Relaxed point defects in LaGaTe2 (Pmc21)

Each is one defect in a periodic cell, named by the atoms that it adds and removes. Nearby atoms may have rearranged, and its site needn't be the most stable one. Unless it was free, the lattice is the bulk crystal's, which may come from another functional.

One Ga vacancy (Ga11La12Te24), relaxed in r2SCAN:
47
Lattice="-4.4481 0 9.0788 0 12.6059 9.0788 -13.3443 -25.2119 -18.1576" pbc="T T T"
Te -13.472 -22.3 -15.607
La -13.273 -20.32 -12.999
Te -13.344 -15.478 -11.063
Te -8.902 -15.474 -11.066
Ga -15.618 -21.291 -10.052
La -13.305 -17.718 -8.685
Te -11.121 -15.38 -7.938
La -11.097 -11.799 -6.988
Te -8.743 -9.626 -6.69
Te -15.587 -19.127 -6.419
Ga -15.574 -16.599 -5.516
Te -13.396 -13.231 -5.061
Ga -13.36 -15.925 -4.578
La -8.961 -7.71 -4.006
Te -11.09 -10.041 -3.572
La -15.565 -13.209 -2.569
La -11.141 -13.176 -2.636
Te -6.66 -6.125 -1.959
Te -4.462 -2.859 -1.982
Te -11.119 -6.265 -1.847
Te -13.355 -11.96 -0.491
Ga -13.235 -9.199 -0.314
Ga -9.01 -9.207 -0.267
La -8.948 -5.112 0.385
Te -6.699 -2.802 1.136
La -6.674 0.585 1.927
La -2.265 0.609 1.918
Te -4.495 2.914 2.41
Te -11.139 -6.461 2.675
Ga -11.13 -3.926 3.549
Ga -6.677 -3.966 3.55
Te -8.859 -0.619 4.036
Te -4.452 -0.616 4.043
Ga -8.899 -3.321 4.503
La -4.453 5.005 4.928
Te -6.631 2.71 5.639
Te -2.293 2.715 5.682
La -6.672 -0.604 6.503
Te -2.255 6.47 7.15
Ga -6.678 3.935 8.038
Te -8.919 0.64 8.542
Te -4.435 0.625 8.622
Ga -4.5 3.316 9.039
La -4.455 7.546 9.519
Te -2.216 9.797 10.223
Te -6.66 6.114 11.72
Ga -4.45 9.286 13.575
